Relaxed surfaces of Hf4ON (P21/c)

Miller indices refer to the conventional cell with roughly a = 6.4 Å, b = 5.1 Å, c = 6.5 Å, beta = 119.6°. A slab's termination, or an adsorbate's site, needn't be the most stable one. Unless it was free, the lattice is the bulk crystal's, which may come from another functional.

A (10-1) slab (32 Hf, 8 N and 8 O atoms), relaxed in r2SCAN:
48
Lattice="8.2375 0 0 1.9319 8.0078 0 0 0 26.1097" pbc="T T F"
O 8.081 0.152 7.714
N 1.191 3.822 7.904
Hf 3.112 3.989 8.437
Hf 6.201 0.038 8.494
Hf 0.478 1.982 8.465
Hf 5.623 6.016 8.508
Hf 8.437 5.023 9.283
Hf 2.748 7.037 9.264
Hf 5.852 3.006 9.437
Hf 3.33 1.027 9.468
O 7.997 3.036 10.239
N 8.932 7.042 10.204
N 3.815 3.011 10.281
O 4.777 6.989 10.284
Hf 4.347 5.001 11.23
Hf 6.911 7.067 11.179
Hf 7.521 1.012 11.254
Hf 1.833 3.056 11.273
Hf 7.187 4.02 12.133
Hf 1.52 6.044 12.076
Hf 2.085 0.023 12.153
Hf 4.67 2.032 12.15
O 7.707 6.047 13.024
N 3.565 6.054 13.045
O 2.598 2.067 13.086
N 6.74 2.06 13.064
Hf 6.288 0.083 13.956
Hf 0.547 2.07 14.033
Hf 3.117 4.094 13.977
Hf 5.635 6.082 13.96
Hf 8.471 5.058 14.837
Hf 3.394 1.047 14.931
Hf 5.958 3.113 14.88
Hf 2.784 7.102 14.856
O 5.528 1.126 15.826
N 6.49 5.103 15.829
N 1.373 1.073 15.906
O 2.308 5.079 15.87
Hf 6.974 7.087 16.641
Hf 4.452 5.108 16.673
Hf 7.556 1.077 16.846
Hf 1.868 3.091 16.827
Hf 2.172 0.069 17.615
Hf 4.682 2.099 17.602
Hf 1.589 6.133 17.645
Hf 7.193 4.125 17.673
N 9.113 4.293 18.206
O 2.224 7.962 18.396
